Relaxed point defects in MgZn2O3 (Immm)

Each is one defect in a periodic cell, named by the atoms that it adds and removes. Nearby atoms may have rearranged, and its site needn't be the most stable one. Unless it was free, the lattice is the bulk crystal's, which may come from another functional.

O in place of one Mg atom (Mg15O49Zn32, charge -4), relaxed in r2SCAN:
96
Lattice="6.0145 0 -8.4901 6.0145 0 8.4901 6.0145 -9.0055 0" pbc="T T T"
Zn 7.517 -1.551 -6.463
Zn 10.573 -7.547 -6.392
O 9.01 -3.05 -6.376
O 9.02 -5.963 -6.333
O 6.053 -0.522 -5.89
O 10.52 -7.588 -4.258
O 13.535 -7.595 -4.261
Zn 9.042 -6.024 -4.271
O 7.496 -4.514 -4.263
Zn 6.02 -2.944 -4.305
Mg 9.002 -0.044 -4.258
Zn 12.04 -6.029 -4.247
O 10.513 -4.402 -4.241
Zn 9.023 -3.002 -4.214
O 4.442 -1.554 -4.114
O 7.595 -1.574 -4.103
Mg 6.012 -0.051 -4.085
O 9.104 -5.908 -2.269
O 6.02 -5.955 -2.151
O 12.033 -5.951 -2.193
Mg 10.541 -4.479 -2.152
O 3.037 -0.06 -2.169
O 8.983 -0.074 -2.179
O 12.025 -9.001 -2.091
Zn 7.466 -7.567 -2.126
Zn 10.468 -7.489 -2.098
Zn 13.606 -7.488 -2.095
Mg 7.53 -4.54 -2.139
O 6.016 -3.075 -2.105
O 9.032 -3.081 -2.1
O 12.031 -3.026 -2.103
Zn 4.492 -1.555 -2.087
Zn 7.532 -1.559 -2.083
Zn 10.569 -1.447 -2.069
O 16.055 -7.359 -0.355
O 7.957 -7.372 -0.287
Mg 8.984 -9.003 -0.033
Mg 15.079 -9 -0.036
O 10.62 -7.576 -0.004
O 13.424 -7.573 -0.004
Zn 6.006 -6.255 -0.03
Zn 12.027 -6.038 -0.025
Zn 9.089 -5.924 -0.014
Zn 14.963 -5.908 -0.024
O 10.55 -4.562 -0.019
O 13.517 -4.558 -0.019
O 4.52 -4.479 -0.002
O 7.517 -4.479 -0.001
Zn 3.041 -3.021 -0.025
Zn 6.018 -3.046 -0.012
Zn 8.998 -3.024 -0.019
Zn 12.032 -2.855 0.008
O 1.638 -1.595 -0.031
O 10.396 -1.593 -0.027
O 4.531 -1.454 0.001
O 7.502 -1.452 0.001
Mg 6.013 -0.02 -0.007
O 5.949 -7.872 0.915
Zn 10.561 -1.496 2.019
O 15.032 -9.003 2.105
Zn 7.389 -7.657 2.078
Zn 10.489 -7.497 2.081
Zn 13.542 -7.504 2.079
O 12.034 -6.012 2.133
Mg 4.522 -4.485 2.131
Mg 7.523 -4.492 2.126
Mg 10.538 -4.522 2.124
Mg 13.531 -4.532 2.125
O 12.039 -3.191 2.06
O 6.018 -2.965 2.088
O 9.05 -3.038 2.114
Zn 4.507 -1.508 2.103
Zn 7.539 -1.516 2.105
O 3.008 0 2.104
O 6.013 -0.001 2.116
O 9.042 -5.95 2.157
O 6.022 -5.724 2.325
O 10.517 -7.562 4.22
O 13.542 -7.557 4.226
Zn 8.988 -6.029 4.194
Zn 12.031 -6.017 4.234
O 10.568 -4.502 4.226
O 7.533 -4.39 4.242
Zn 6.016 -2.97 4.22
O 4.518 -1.463 4.202
O 7.516 -1.459 4.205
Mg 6.017 -0.008 4.172
Mg 9.036 -0.034 4.238
Zn 9.034 -2.995 4.266
O 8.936 -5.891 6.188
O 6.013 -0.026 6.167
Zn 10.569 -7.562 6.324
Mg 7.507 -4.472 6.329
Mg 10.519 -4.541 6.342
O 9.021 -3.074 6.384
Zn 7.47 -1.446 6.42

O in place of one Mg atom (Mg15O49Zn32, charge -1, atomic moments summing to 0.9 μB), loosely relaxed in r2SCAN:
96
Lattice="6.0145 0 -8.4901 6.0145 0 8.4901 6.0145 -9.0055 0" pbc="T T T"
O 6.015 -0.548 -7.043
Zn 10.418 -7.386 -6.438
O 9.01 -5.942 -6.351
O 9.036 -3.063 -6.362
Zn 7.615 -1.62 -6.433
O 12.029 -8.506 -6.089
Zn 12.029 -6.013 -4.27
O 7.507 -4.497 -4.264
O 10.533 -4.496 -4.261
Zn 6.015 -2.979 -4.287
Zn 9.032 -2.986 -4.254
O 4.532 -1.437 -4.312
O 7.498 -1.434 -4.314
O 10.505 -7.515 -4.212
O 13.555 -7.513 -4.211
Zn 9.001 -6.011 -4.227
Mg 12.029 -8.981 -4.134
O 9.019 -5.95 -2.159
Mg 7.503 -4.516 -2.152
Mg 10.53 -4.49 -2.151
O 6.016 -3.022 -2.164
O 8.998 -3.046 -2.187
Zn 7.464 -7.553 -2.071
Zn 10.501 -7.476 -2.116
Zn 13.558 -7.474 -2.115
O 6.016 -5.97 -2.132
O 12.029 -5.964 -2.145
O 12.027 -3.032 -2.145
Zn 4.495 -1.515 -2.127
Zn 7.536 -1.513 -2.128
Zn 10.581 -1.448 -2.096
O 3.008 -0.008 -2.139
O 6.016 -0.013 -2.119
O 9.023 -0.004 -2.139
Zn 3.07 -3.044 -0.066
Zn 8.959 -3.047 -0.064
O 1.669 -1.657 -0.062
O 10.357 -1.656 -0.061
O 10.546 -7.558 -0.015
O 13.513 -7.557 -0.014
O 7.646 -7.414 -0.011
O 16.409 -7.411 -0.012
Zn 6.015 -6.147 0.004
Zn 9.053 -5.992 -0.049
Zn 12.031 -6.007 -0.031
Zn 15.002 -5.989 -0.049
O 4.512 -4.464 -0.024
O 7.514 -4.466 -0.024
O 10.518 -4.546 -0.027
O 13.538 -4.543 -0.027
Zn 6.014 -2.997 -0.028
Zn 12.023 -2.912 -0.021
O 4.536 -1.454 -0.009
O 7.495 -1.456 -0.01
Mg 2.942 -0.009 -0.015
Mg 6.016 -0.002 -0.024
Mg 9.087 -0.008 -0.015
O 8.996 -9.004 2.098
Zn 10.546 -7.5 2.09
Zn 13.52 -7.504 2.092
Zn 7.626 -7.386 2.056
O 12.032 -5.995 2.103
O 6.014 -5.879 2.099
O 9.035 -5.942 2.137
Mg 4.524 -4.48 2.109
Mg 7.504 -4.48 2.109
Mg 10.536 -4.53 2.102
Mg 13.525 -4.529 2.102
O 9.009 -3.063 2.13
O 12.031 -3.129 2.092
O 6.013 -3.01 2.108
Zn 10.434 -1.622 2.061
Zn 4.524 -1.503 2.091
Zn 7.502 -1.506 2.089
O 6.016 -0.001 2.101
O 9.05 -0.004 2.098
Mg 9.024 -8.994 4.226
Mg 12.029 -9 4.186
Mg 15.036 -8.999 4.226
O 10.525 -7.534 4.201
O 13.538 -7.539 4.203
Zn 12.036 -6.025 4.229
O 7.506 -4.495 4.229
O 10.542 -4.5 4.226
Zn 6.009 -2.986 4.228
Zn 9.007 -2.991 4.237
O 4.497 -1.464 4.204
O 7.529 -1.467 4.203
Zn 9.045 -6.006 4.258
O 12.03 -9.002 6.193
O 9.025 -5.947 6.33
Mg 7.512 -4.489 6.339
Mg 10.543 -4.516 6.338
O 9.047 -3.047 6.303
Zn 10.582 -7.55 6.419
Zn 7.462 -1.452 6.395

O in place of one Mg atom (Mg15O49Zn32, charge -3, atomic moments summing to 0.9 μB), loosely relaxed in r2SCAN:
96
Lattice="6.0145 0 -8.4901 6.0145 0 8.4901 6.0145 -9.0055 0" pbc="T T T"
O 12.024 -8.217 -7.193
Zn 7.566 -1.558 -6.491
Zn 10.472 -7.491 -6.374
O 9.008 -3.042 -6.351
O 9.029 -5.969 -6.348
O 6.02 -0.684 -5.876
O 10.538 -7.573 -4.271
O 13.522 -7.572 -4.273
Zn 9.026 -6.009 -4.264
Zn 12.033 -6.018 -4.319
O 7.501 -4.515 -4.263
O 10.539 -4.465 -4.276
Zn 6.014 -2.925 -4.321
Zn 9.016 -2.994 -4.222
Mg 9.009 -0.032 -4.248
O 4.437 -1.529 -4.083
O 7.591 -1.532 -4.078
Mg 6.016 -0.043 -4.099
O 6.015 -5.973 -2.153
O 12.029 -5.96 -2.188
O 9.079 -5.927 -2.236
Mg 10.545 -4.484 -2.162
O 9.017 -9.003 -2.144
O 12.027 -8.97 -2.094
O 15.037 -9.003 -2.146
Zn 7.474 -7.537 -2.137
Zn 10.499 -7.483 -2.122
Zn 13.559 -7.482 -2.122
Mg 7.508 -4.528 -2.131
O 6.013 -3.065 -2.116
O 9.047 -3.072 -2.141
O 12.028 -3.032 -2.128
Zn 4.484 -1.543 -2.083
Zn 7.539 -1.543 -2.08
Zn 10.579 -1.445 -2.085
O 7.791 -7.333 -0.189
O 16.269 -7.331 -0.194
Zn 9.077 -5.929 -0.064
Zn 14.983 -5.927 -0.066
Mg 8.952 -8.977 -0.036
Mg 12.029 -9.003 -0.018
Mg 15.107 -8.975 -0.037
O 10.575 -7.548 -0.011
O 13.484 -7.548 -0.009
Zn 12.031 -6.016 -0.03
O 10.544 -4.555 -0.025
O 13.517 -4.555 -0.025
O 4.469 -4.433 -0.016
O 7.563 -4.431 -0.015
Zn 6.014 -3.055 -0.029
Zn 3.033 -3.012 -0.043
Zn 8.997 -3.01 -0.046
Zn 12.024 -2.871 0.015
O 1.639 -1.595 -0.04
O 10.39 -1.592 -0.044
O 4.528 -1.432 -0.016
O 7.501 -1.431 -0.017
Zn 6.015 -6.437 0.081
Zn 10.486 -1.549 1.992
Zn 7.57 -7.485 2.105
Zn 10.53 -7.501 2.081
Zn 13.526 -7.505 2.086
O 9.022 -5.961 2.142
O 12.03 -6.023 2.124
O 6.014 -5.775 2.123
Mg 4.513 -4.47 2.086
Mg 7.516 -4.47 2.086
Mg 10.537 -4.534 2.112
Mg 13.528 -4.538 2.113
O 12.033 -3.223 2.068
O 6.014 -2.976 2.084
O 9.039 -3.042 2.138
Zn 4.516 -1.505 2.085
Zn 7.514 -1.509 2.082
O 3.015 -0.003 2.101
O 6.015 0.001 2.102
O 9.014 -0.007 2.101
O 10.51 -7.553 4.203
O 13.549 -7.551 4.205
Zn 9.024 -6.009 4.223
Zn 12.029 -6.007 4.24
O 7.505 -4.463 4.214
O 10.544 -4.513 4.226
Zn 6.012 -2.973 4.218
O 4.516 -1.465 4.2
O 7.511 -1.466 4.2
Mg 6.015 -0.004 4.175
Mg 9.031 -0.032 4.245
Zn 9.023 -2.992 4.267
O 6.016 -0.005 6.175
O 8.965 -5.927 6.251
Mg 7.499 -4.484 6.328
Zn 10.572 -7.541 6.35
Mg 10.536 -4.529 6.357
O 8.997 -3.075 6.35
Zn 7.462 -1.448 6.409

O in place of one Zn atom (Mg16O49Zn31, charge -2), loosely relaxed in r2SCAN:
96
Lattice="6.0145 0 -8.4901 6.0145 0 8.4901 6.0145 -9.0055 0" pbc="T T T"
O 12.03 -9 -6.367
Zn 10.588 -7.428 -6.44
O 9.026 -5.956 -6.356
Mg 7.532 -4.503 -6.371
Zn 7.51 -1.495 -6.353
O 8.993 -3.026 -6.294
Mg 12.028 -8.982 -4.241
O 10.516 -7.549 -4.227
O 13.541 -7.548 -4.225
Zn 9.011 -6.035 -4.231
Zn 12.029 -6.012 -4.234
O 7.502 -4.512 -4.195
O 10.507 -4.5 -4.218
Zn 6.016 -2.998 -4.223
Zn 9.019 -2.994 -4.234
O 4.527 -1.454 -4.236
O 7.502 -1.451 -4.235
O 12.026 -8.965 -2.115
Zn 7.603 -7.598 -2.05
Zn 10.528 -7.483 -2.102
Zn 13.529 -7.489 -2.105
O 9.013 -5.958 -2.102
O 12.032 -5.973 -2.129
Mg 10.531 -4.517 -2.1
Mg 13.533 -4.518 -2.1
O 12.032 -3.085 -2.121
O 9.055 -3.012 -2.147
O 6.013 -2.917 -2.111
Zn 4.522 -1.482 -2.1
Zn 7.501 -1.481 -2.1
Zn 10.537 -1.542 -2.133
O 3.028 -0.023 -2.131
O 9 -0.027 -2.132
Mg 4.462 -4.419 -2.035
Mg 7.574 -4.414 -2.041
O 6.021 -5.471 -1.505
Mg 6.015 -8.936 -0.008
O 7.617 -7.643 0.003
O 16.439 -7.643 0.003
O 10.539 -7.538 0.01
O 13.52 -7.539 0.01
Zn 8.849 -5.991 0.009
Zn 12.031 -6.022 0.017
Zn 15.2 -5.991 0.011
O 10.552 -4.516 0.009
O 13.51 -4.518 0.009
Zn 6.016 -3.104 0.023
Zn 12.026 -3.011 0.016
Zn 2.953 -2.947 0.043
Zn 9.079 -2.942 0.038
O 1.5 -1.498 0.015
O 10.53 -1.493 0.013
O 4.516 -1.428 0.017
O 7.51 -1.428 0.014
Mg 3.031 -0.019 0.031
Mg 6.014 -0.002 0.014
Mg 8.995 -0.02 0.032
O 4.356 -4.311 0.076
O 7.677 -4.307 0.075
Zn 10.481 -7.512 2.101
Zn 13.573 -7.516 2.107
Zn 7.455 -7.426 2.052
O 9.018 -5.953 2.135
O 12.031 -5.953 2.124
Mg 4.535 -4.517 2.113
Mg 7.496 -4.516 2.113
Mg 10.515 -4.502 2.12
O 12.032 -3.045 2.148
Zn 4.513 -1.518 2.123
Zn 7.513 -1.517 2.121
Zn 10.539 -1.495 2.136
O 2.988 -0.025 2.125
O 6.013 -0.001 2.118
O 9.039 -0.029 2.126
O 6.015 -3.035 2.157
O 9.054 -3.025 2.195
O 6.015 -5.958 2.252
Zn 12.033 -6.02 4.13
Mg 12.027 -9.001 4.241
O 10.476 -7.589 4.167
O 13.582 -7.593 4.174
O 4.514 -1.469 4.234
O 7.515 -1.469 4.236
Mg 2.992 -0.008 4.217
Mg 9.038 -0.01 4.218
Zn 9.033 -6.031 4.265
O 7.538 -4.501 4.272
O 10.546 -4.512 4.297
Zn 6.017 -3.01 4.256
Zn 9.021 -2.996 4.257
O 12.023 -6.555 6.011
O 8.992 -3.013 6.346
Zn 10.434 -7.6 6.44
O 9.035 -5.959 6.39
Zn 7.506 -1.541 6.362
O 6.014 -0.142 6.373

O in place of one Zn atom (Mg16O49Zn31, charge -1, atomic moments summing to 0.9 μB), loosely relaxed in r2SCAN:
96
Lattice="6.0145 0 -8.4901 6.0145 0 8.4901 6.0145 -9.0055 0" pbc="T T T"
O 12.031 -9 -6.367
Zn 10.587 -7.427 -6.44
O 9.022 -5.961 -6.353
Mg 7.532 -4.504 -6.369
Zn 7.508 -1.495 -6.354
O 8.993 -3.028 -6.3
Mg 12.028 -8.987 -4.244
O 10.512 -7.552 -4.225
O 13.545 -7.553 -4.225
Zn 9.024 -6.032 -4.233
Zn 12.028 -6.015 -4.234
O 7.489 -4.534 -4.184
O 10.504 -4.494 -4.219
Zn 6.017 -3.006 -4.23
Zn 9.028 -2.987 -4.241
O 4.526 -1.468 -4.229
O 7.504 -1.464 -4.228
O 12.026 -8.983 -2.116
Zn 7.645 -7.609 -2.053
Zn 10.536 -7.489 -2.107
Zn 13.517 -7.491 -2.108
O 9.007 -5.956 -2.101
O 12.029 -5.973 -2.129
Mg 10.537 -4.514 -2.101
Mg 13.52 -4.516 -2.101
O 12.029 -3.068 -2.121
O 6.013 -2.965 -2.105
O 9.067 -3 -2.147
Zn 4.521 -1.484 -2.104
Zn 7.501 -1.482 -2.104
Zn 10.543 -1.538 -2.131
O 3.034 -0.031 -2.131
O 8.993 -0.03 -2.131
Mg 4.401 -4.391 -2.046
Mg 7.629 -4.389 -2.046
O 6.016 -5.419 -1.56
Mg 6.015 -8.932 -0.002
O 7.613 -7.633 -0.005
O 16.446 -7.633 -0.006
O 10.539 -7.538 0.007
O 13.521 -7.539 0.007
Zn 8.875 -6 0.02
Zn 12.031 -6.025 0.016
Zn 15.184 -6.001 0.015
O 10.547 -4.518 0.01
O 13.51 -4.518 0.01
Zn 6.015 -3.093 0.028
Zn 2.951 -2.95 0.046
Zn 12.025 -3.008 0.019
Zn 9.075 -2.946 0.043
O 1.499 -1.494 0.009
O 10.529 -1.491 0.007
O 4.514 -1.441 0.008
O 7.513 -1.439 0.007
Mg 3.03 -0.021 0.034
Mg 6.014 -0.003 0.014
Mg 8.999 -0.02 0.034
O 4.362 -4.327 0.06
O 7.668 -4.326 0.06
O 12.029 -9.004 2.121
Zn 10.482 -7.516 2.104
Zn 13.578 -7.518 2.107
Zn 7.454 -7.425 2.052
O 9.023 -5.96 2.139
O 12.031 -5.958 2.125
Mg 4.534 -4.521 2.11
Mg 7.496 -4.521 2.11
Mg 10.514 -4.504 2.121
O 6.015 -3.032 2.149
O 12.031 -3.047 2.15
Zn 4.513 -1.519 2.126
Zn 7.514 -1.518 2.124
Zn 10.543 -1.496 2.134
O 2.997 -0.025 2.131
O 9.035 -0.028 2.131
O 9.052 -3.028 2.189
O 6.014 -5.959 2.251
Zn 12.035 -6.038 4.117
O 10.505 -7.57 4.205
O 13.557 -7.573 4.207
Zn 9.009 -2.991 4.248
O 4.518 -1.459 4.243
O 7.512 -1.459 4.242
Mg 2.993 -0.007 4.219
Mg 6.015 -0.004 4.235
Mg 9.039 -0.01 4.219
Zn 9.019 -6.032 4.257
O 7.539 -4.498 4.271
O 10.559 -4.537 4.305
Zn 6.017 -3.012 4.252
O 12.031 -6.525 6.079
O 8.976 -3.003 6.342
Zn 10.401 -7.61 6.436
O 9.037 -5.959 6.387
Zn 7.501 -1.539 6.363
O 6.016 -0.087 6.371

O in place of one Zn atom (Mg16O49Zn31, charge -3, atomic moments summing to 0.9 μB), loosely relaxed in r2SCAN:
96
Lattice="6.0145 0 -8.4901 6.0145 0 8.4901 6.0145 -9.0055 0" pbc="T T T"
Zn 10.443 -7.599 -6.447
O 8.981 -5.978 -6.389
Mg 7.546 -4.504 -6.392
O 9.005 -3.02 -6.367
Zn 7.525 -1.474 -6.361
O 6.005 -0.068 -6.385
O 11.744 -6.328 -5.895
Zn 9.076 -6.052 -4.278
O 7.527 -4.505 -4.3
Zn 6.018 -2.997 -4.268
Zn 9.052 -3.007 -4.321
O 7.495 -1.456 -4.256
Mg 12.016 -8.979 -4.241
O 13.561 -7.57 -4.19
O 10.521 -4.49 -4.228
O 4.513 -1.478 -4.248
O 10.432 -7.642 -4.073
Zn 12.011 -6.052 -4.063
O 6.018 -5.961 -2.282
O 9.093 -2.958 -2.283
Mg 7.521 -4.505 -2.247
O 6.001 -3.051 -2.17
Zn 10.533 -1.478 -2.191
Zn 10.446 -7.533 -2.059
Zn 13.55 -7.539 -2.115
Zn 7.458 -7.439 -2.079
O 9.012 -5.969 -2.149
O 12.033 -5.945 -2.096
Mg 10.493 -4.492 -2.095
O 12.044 -3.032 -2.146
Zn 4.537 -1.536 -2.089
Zn 7.524 -1.55 -2.113
O 2.976 -0.078 -2.109
O 6.03 -0.032 -2.109
O 9.036 -0.01 -2.146
O 7.825 -4.189 -0.339
O 4.334 -4.383 -0.07
Mg 6.011 -8.953 -0.017
O 7.61 -7.683 -0.044
O 10.551 -7.561 -0.014
O 16.439 -7.637 -0.019
O 13.518 -7.535 -0.016
Zn 11.997 -6.018 -0.003
Zn 15.13 -6.017 -0.02
Zn 8.664 -5.942 0.002
O 10.588 -4.478 -0.004
O 13.518 -4.528 -0.006
Zn 6.075 -3.366 0.009
Zn 2.989 -2.96 0
Zn 12.065 -3.013 -0.009
Zn 9.142 -2.873 -0.032
O 1.489 -1.511 -0.004
O 10.547 -1.461 -0.016
O 4.502 -1.444 -0.004
O 7.541 -1.41 -0.001
Mg 3.024 -0.027 0.003
Mg 6.015 -0.038 -0.009
Mg 8.994 -0.004 -0.041
O 6.524 -5.381 0.949
Zn 7.328 -7.335 1.962
Mg 4.683 -4.693 1.988
O 12.031 -8.987 2.105
Zn 10.462 -7.511 2.081
Zn 13.51 -7.495 2.105
O 9.025 -5.958 2.108
O 12.019 -5.974 2.12
Mg 10.536 -4.517 2.087
O 12.031 -3.058 2.121
O 6.033 -3.012 2.131
O 9.053 -3.019 2.145
Zn 4.516 -1.544 2.069
Zn 7.496 -1.501 2.082
Zn 10.547 -1.525 2.134
O 3.005 -0.007 2.114
O 9.012 -0.022 2.136
Mg 7.606 -4.427 2.222
Mg 9.01 -9.002 4.219
Mg 12.02 -8.994 4.216
O 10.511 -7.553 4.216
O 13.53 -7.57 4.229
Zn 9.013 -6.058 4.239
Zn 12.021 -6.03 4.2
O 10.504 -4.505 4.208
Zn 5.99 -3.01 4.235
O 7.504 -1.472 4.222
O 4.534 -1.434 4.185
O 7.528 -4.502 4.255
Zn 9.043 -2.988 4.266
Mg 8.996 -0.029 4.285
O 9.02 -5.969 6.348
O 9.009 -3.039 6.32
O 6.005 -0.005 6.347
Zn 10.584 -7.433 6.43
Mg 7.535 -4.501 6.387
Mg 10.544 -4.534 6.368
Zn 7.513 -1.51 6.363

O in place of one Zn atom (Mg16O49Zn31, charge +1, atomic moments summing to 0.9 μB), loosely relaxed in r2SCAN:
96
Lattice="6.0145 0 -8.4901 6.0145 0 8.4901 6.0145 -9.0055 0" pbc="T T T"
O 9.072 -3.075 -6.455
O 12.031 -8.978 -6.36
Zn 10.568 -7.453 -6.436
O 9.052 -5.965 -6.392
Mg 7.543 -4.508 -6.395
Zn 7.505 -1.475 -6.373
Mg 10.557 -4.527 -6.282
Mg 12.03 -8.996 -4.252
O 7.546 -4.473 -4.296
Zn 6.014 -2.994 -4.275
O 4.505 -1.489 -4.27
O 7.528 -1.489 -4.268
Mg 9.024 -9.001 -4.246
O 10.516 -7.546 -4.217
O 13.544 -7.548 -4.215
Zn 9.019 -6.045 -4.247
Zn 12.033 -6.037 -4.152
O 10.498 -4.475 -4.196
Zn 9.021 -2.985 -4.247
O 6.018 -5.968 -2.375
Mg 7.491 -4.527 -2.211
Zn 7.479 -7.455 -2.059
Zn 10.506 -7.53 -2.125
Zn 13.557 -7.531 -2.125
O 8.993 -5.965 -2.101
O 12.03 -5.967 -2.119
Mg 10.502 -4.507 -2.098
O 6.018 -3.057 -2.123
O 12.03 -3.038 -2.087
Zn 4.508 -1.521 -2.148
Zn 7.523 -1.511 -2.147
Zn 10.541 -1.474 -2.117
O 3.018 -0.033 -2.132
O 6.015 -0.03 -2.126
O 9.018 -0.03 -2.132
O 8.972 -3.071 -2.04
Mg 12.03 -8.997 -0.001
Mg 6.017 -8.91 -0.001
O 7.62 -7.609 -0.001
O 10.555 -7.564 0
O 13.503 -7.565 -0.001
O 16.443 -7.604 -0.001
Zn 9.019 -6.115 -0.001
Zn 15.034 -6.114 -0.002
Zn 12.03 -6.032 -0.002
O 6.018 -5.502 -0.001
O 4.825 -4.634 -0.002
O 7.206 -4.635 -0.002
O 10.468 -4.536 0
O 13.588 -4.538 -0.002
Zn 12.031 -2.976 -0.001
Zn 2.909 -2.914 -0.003
Zn 9.125 -2.906 -0.002
Zn 6.021 -2.819 -0.002
O 1.484 -1.456 -0.002
O 4.504 -1.491 -0.002
O 7.531 -1.485 -0.001
O 10.552 -1.453 0
Mg 3.02 -0.021 -0.001
Mg 9.016 -0.018 -0.001
O 8.972 -3.072 2.037
Zn 7.478 -7.455 2.058
Zn 10.506 -7.531 2.124
Zn 13.557 -7.531 2.124
O 8.993 -5.965 2.099
O 12.031 -5.967 2.116
Mg 10.502 -4.508 2.096
O 6.017 -3.057 2.12
O 12.03 -3.038 2.085
Zn 4.508 -1.521 2.143
Zn 7.523 -1.511 2.144
Zn 10.541 -1.474 2.115
O 3.018 -0.034 2.131
O 6.015 -0.03 2.124
O 9.017 -0.03 2.13
Mg 7.49 -4.527 2.209
O 6.016 -5.968 2.372
Zn 12.033 -6.037 4.148
Mg 9.024 -9 4.245
Mg 12.031 -8.996 4.25
O 10.517 -7.546 4.215
O 13.545 -7.548 4.215
Zn 9.019 -6.045 4.244
O 10.5 -4.475 4.194
Zn 9.021 -2.986 4.242
O 7.544 -4.473 4.294
Zn 6.015 -2.995 4.273
O 4.504 -1.49 4.266
O 7.527 -1.488 4.266
Mg 10.558 -4.528 6.279
O 12.031 -8.979 6.358
Zn 10.57 -7.453 6.435
O 9.054 -5.966 6.388
Mg 7.543 -4.509 6.392
O 9.073 -3.076 6.448
Zn 7.506 -1.474 6.371

Mg in place of one O atom (Mg17O47Zn32, charge +2), loosely relaxed in r2SCAN:
96
Lattice="6.0145 0 -8.4901 6.0145 0 8.4901 6.0145 -9.0055 0" pbc="T T T"
Zn 10.511 -7.52 -6.428
O 9 -6.009 -6.364
Mg 10.488 -4.544 -6.374
O 8.941 -3.049 -6.415
O 5.992 -0.04 -6.357
Zn 7.538 -1.438 -6.278
Mg 14.943 -8.959 -4.292
O 10.49 -7.575 -4.26
O 13.477 -7.559 -4.26
Zn 8.985 -6.116 -4.294
Zn 12.004 -6.088 -4.266
O 10.463 -4.536 -4.278
O 7.511 -4.517 -4.249
Zn 5.965 -3.016 -4.222
Zn 8.99 -3.015 -4.245
O 4.465 -1.506 -4.249
O 7.5 -1.5 -4.222
Mg 5.962 -0.026 -4.242
Zn 10.427 -1.033 -2.371
Mg 10.453 -4.792 -2.306
O 8.951 -6.043 -2.15
Mg 7.484 -4.548 -2.241
O 12.093 -3.136 -2.197
O 14.869 -9.003 -2.118
Zn 10.483 -7.598 -2.125
Zn 7.49 -7.52 -2.114
Zn 13.467 -7.499 -2.116
O 6.007 -5.954 -2.116
O 11.985 -6.036 -2.126
Mg 13.527 -4.57 -2.114
O 6.011 -3.061 -2.112
Zn 4.467 -1.524 -2.13
Zn 7.443 -1.527 -2.107
O 2.963 -0.033 -2.129
O 5.953 -0.042 -2.123
O 9.006 -3.132 -1.994
Zn 10.731 -2.853 -0.974
Mg 8.995 -9.001 -0.001
Mg 14.945 -9.003 0.027
Mg 17.988 -8.955 0.021
O 7.478 -7.559 0.007
O 13.459 -7.578 0.011
O 16.447 -7.59 -0.021
O 10.466 -7.53 -0.006
Zn 11.973 -6.06 0.017
Zn 15.061 -6.069 0.015
Zn 8.937 -6.023 0.012
Zn 6.34 -5.678 0.021
O 13.518 -4.63 0.013
O 4.481 -4.531 0.007
O 10.41 -4.508 0.01
Zn 3.12 -3.01 -0.018
Zn 5.967 -3.044 0.021
O 4.491 -1.483 0.008
O 7.453 -1.527 0.028
O 1.483 -1.41 -0.015
Mg 5.965 -0.026 0.004
Mg 8.649 -3.12 0.142
O 10.421 -1.376 0.077
Zn 12.589 -3.018 0.381
O 9.002 -9.004 2.124
Zn 7.469 -7.495 2.108
Zn 10.49 -7.499 2.119
Zn 13.5 -7.535 2.106
O 5.984 -5.984 2.118
O 8.985 -5.989 2.148
O 11.983 -5.988 2.141
Mg 10.474 -4.529 2.148
O 8.926 -3.101 2.111
Zn 4.476 -1.518 2.113
Zn 10.468 -1.524 2.142
O 5.955 -0.015 2.124
O 8.966 -0.033 2.142
Mg 13.537 -4.614 2.21
O 5.96 -3.064 2.155
O 11.967 -3.083 2.187
Zn 7.457 -1.508 2.162
Mg 7.461 -4.555 2.299
Mg 12.028 -8.989 4.193
O 13.488 -7.557 4.233
Zn 11.977 -6.047 4.243
Zn 5.958 -3.019 4.249
O 4.442 -1.479 4.227
Mg 8.982 -0.03 4.238
O 10.483 -7.58 4.302
Zn 9.002 -6.046 4.272
O 7.484 -4.547 4.292
O 10.493 -4.525 4.264
Zn 8.983 -3.021 4.26
O 7.467 -1.494 4.253
O 12.024 -9.002 6.368
Zn 10.539 -7.351 6.445
O 8.994 -5.986 6.375
Mg 10.502 -4.512 6.375
O 9 -3.059 6.405
Zn 7.503 -1.528 6.358
